Relaxed structures from a DFT study of Al on Si's site next to interstitial C in Si (Fd-3m)

They can include metastable forms, forms that only their symmetry keeps from distorting, and reference structures, such as a clean host or a free molecule. Many lattices were held, and may come from another functional. Learned potentials proposed many of the starting structures, and made any amorphous part.

A supercell with the defect (1 Al, 1 C and 215 Si atoms, charge -1), relaxed in r2SCAN:
217
Lattice="16.3327 0 0 0 0 16.3327 0 -16.3327 0" pbc="T T T"
Si 6.125 -15.654 0.678
Si 0.672 -15.649 0.668
Si 11.535 -15.645 0.667
Si 3.401 -12.93 0.678
Si 8.846 -12.929 0.689
Si 14.277 -12.904 0.667
Si 0.677 -10.207 0.683
Si 6.126 -10.209 0.689
Si 11.568 -10.205 0.681
Si 3.411 -7.52 0.668
Si 8.85 -7.487 0.681
Si 14.289 -7.489 0.684
Si 0.676 -4.783 0.662
Si 6.151 -4.778 0.666
Si 11.566 -4.766 0.684
Si 3.406 -2.051 0.668
Si 8.848 -2.045 0.682
Si 14.272 -2.046 0.662
Si 4.762 -14.293 2.034
Si 15.639 -14.267 2.004
Si 2.039 -11.569 2.036
Si 12.922 -11.561 2.05
Si 15.65 -8.853 2.044
Si 10.208 -8.847 2.044
Si 2.039 -6.173 1.994
Si 7.494 -6.133 2.05
Si 12.932 -6.123 2.046
Si 4.788 -3.417 2.004
Si 10.202 -3.405 2.044
Si 15.635 -3.42 2.007
Si 2.03 -0.692 2.016
Si 7.487 -0.683 2.036
Si 12.882 -0.684 1.994
Si 10.194 -14.291 2.056
Si 7.482 -11.573 2.05
Si 4.764 -8.861 2.056
Si 14.217 -15.615 3.293
Si 3.44 -4.838 3.293
Si 3.391 -15.664 3.372
Si 8.828 -15.655 3.415
Si 0.669 -12.925 3.386
Si 6.115 -12.94 3.409
Si 11.558 -12.923 3.412
Si 3.4 -10.228 3.415
Si 8.846 -10.21 3.406
Si 14.287 -10.206 3.414
Si 0.679 -7.497 3.396
Si 6.132 -7.497 3.411
Si 11.57 -7.486 3.407
Si 8.85 -4.769 3.414
Si 14.293 -4.763 3.407
Si 0.66 -2.063 3.353
Si 6.131 -2.054 3.385
Si 11.559 -2.044 3.397
Si 2.051 -3.531 4.591
Si 15.524 -0.672 4.59
Si 2.03 -14.301 4.723
Si 4.755 -0.692 4.723
Si 7.453 -14.309 4.783
Si 12.922 -14.29 4.756
Si 4.747 -11.603 4.783
Si 10.195 -11.569 4.774
Si 15.65 -11.574 4.768
Si 2.042 -8.854 4.763
Si 7.486 -8.86 4.774
Si 12.933 -8.835 4.778
Si 4.765 -6.133 4.756
Si 10.221 -6.123 4.778
Si 15.672 -6.124 4.758
Si 7.482 -3.405 4.768
Si 12.932 -3.384 4.758
Si 10.201 -0.681 4.763
Si 0.522 -15.654 5.92
Si 3.403 -2.201 5.92
Si 6.077 -15.676 6.145
Si 11.546 -15.635 6.124
Si 3.379 -12.979 6.145
Si 8.822 -12.934 6.131
Si 14.3 -12.95 6.132
Si 0.68 -10.213 6.128
Si 6.121 -10.234 6.131
Si 11.568 -10.207 6.128
Si 3.42 -7.509 6.124
Si 8.848 -7.487 6.128
Si 14.301 -7.463 6.131
Si 0.742 -4.779 6.072
Si 6.106 -4.756 6.132
Si 11.592 -4.754 6.131
Si 8.843 -2.043 6.128
Si 14.276 -1.98 6.072
Si 1.732 -0.991 6.966
Al 15.902 -3.153 7.442
Si 4.678 -14.377 7.546
Si 10.192 -14.28 7.486
Si 15.67 -14.329 7.482
Si 2.038 -11.581 7.488
Si 7.463 -11.592 7.505
Si 12.934 -11.573 7.482
Si 4.775 -8.863 7.486
Si 10.224 -8.831 7.493
Si 15.655 -8.841 7.485
Si 2.059 -6.14 7.455
Si 7.482 -6.122 7.482
Si 13.009 -6.046 7.511
Si 4.727 -3.386 7.482
Si 10.214 -3.4 7.485
Si 7.475 -0.684 7.488
Si 12.915 -0.663 7.455
C 2.188 -0.534 8.599
Si 8.839 -15.653 8.847
Si 14.282 -15.662 8.839
Si 11.566 -12.928 8.846
Si 3.402 -10.216 8.847
Si 8.846 -10.209 8.844
Si 14.294 -10.209 8.844
Si 0.685 -7.472 8.84
Si 6.127 -7.489 8.846
Si 11.608 -7.447 8.833
Si 3.393 -4.773 8.839
Si 8.846 -4.761 8.844
Si 14.417 -4.638 8.846
Si 11.583 -2.038 8.84
Si 0.699 -12.959 8.851
Si 6.082 -12.973 8.855
Si 6.097 -2.023 8.851
Si 3.394 -15.662 9.104
Si 0.978 -1.744 9.158
Si 7.486 -14.292 10.217
Si 12.932 -14.29 10.203
Si 4.763 -11.569 10.217
Si 10.211 -11.562 10.207
Si 15.657 -11.583 10.194
Si 2.04 -8.844 10.199
Si 7.493 -8.844 10.207
Si 12.937 -8.837 10.2
Si 4.765 -6.123 10.203
Si 10.219 -6.118 10.2
Si 15.655 -6.106 10.205
Si 7.472 -3.398 10.194
Si 12.949 -3.4 10.205
Si 10.211 -0.682 10.199
Si 2.054 -14.211 10.318
Si 2.084 -3.458 10.285
Si 4.844 -0.669 10.318
Si 15.597 -0.638 10.286
Si 11.567 -15.652 11.565
Si 0.665 -15.613 11.617
Si 6.185 -15.641 11.643
Si 3.414 -12.869 11.644
Si 8.848 -12.924 11.566
Si 14.291 -12.929 11.57
Si 0.681 -10.211 11.561
Si 6.131 -10.207 11.566
Si 11.573 -10.197 11.562
Si 3.403 -7.488 11.565
Si 8.858 -7.482 11.561
Si 14.301 -7.478 11.558
Si 0.681 -4.79 11.607
Si 6.126 -4.764 11.569
Si 11.576 -4.754 11.558
Si 3.441 -2.057 11.617
Si 8.844 -2.041 11.56
Si 14.264 -2.041 11.607
Si 10.209 -14.287 12.926
Si 7.488 -11.567 12.931
Si 12.929 -11.561 12.923
Si 4.768 -8.846 12.926
Si 10.211 -8.844 12.929
Si 15.652 -8.846 12.915
Si 7.494 -6.126 12.923
Si 12.931 -6.124 12.918
Si 10.209 -3.402 12.915
Si 15.651 -3.404 12.94
Si 2.041 -0.681 12.935
Si 4.776 -14.278 12.955
Si 15.64 -14.268 12.967
Si 2.039 -11.53 12.967
Si 2.05 -6.143 12.951
Si 4.787 -3.416 12.966
Si 7.524 -0.683 12.966
Si 12.912 -0.672 12.951
Si 3.404 -15.651 14.291
Si 8.864 -15.648 14.306
Si 14.274 -15.642 14.307
Si 0.676 -12.909 14.309
Si 6.133 -12.922 14.307
Si 11.566 -12.923 14.285
Si 3.407 -10.19 14.307
Si 8.849 -10.206 14.292
Si 14.291 -10.197 14.28
Si 0.681 -7.503 14.292
Si 6.133 -7.489 14.284
Si 11.572 -7.483 14.288
Si 3.413 -4.781 14.307
Si 8.858 -4.764 14.28
Si 14.285 -4.77 14.288
Si 0.681 -2.042 14.295
Si 6.146 -2.046 14.309
Si 11.551 -2.041 14.293
Si 2.041 -14.288 15.649
Si 12.93 -8.844 15.65
Si 10.211 -6.125 15.65
Si 15.646 -6.138 15.64
Si 2.042 -3.411 15.648
Si 12.917 -3.408 15.64
Si 4.767 -0.682 15.649
Si 15.643 -0.68 15.648
Si 7.492 -14.289 15.658
Si 12.912 -14.279 15.658
Si 4.766 -11.563 15.658
Si 10.207 -11.568 15.654
Si 15.642 -11.548 15.65
Si 2.041 -8.854 15.654
Si 7.487 -8.848 15.654
Si 4.776 -6.143 15.657
Si 7.507 -3.413 15.65
Si 10.2 -0.681 15.654
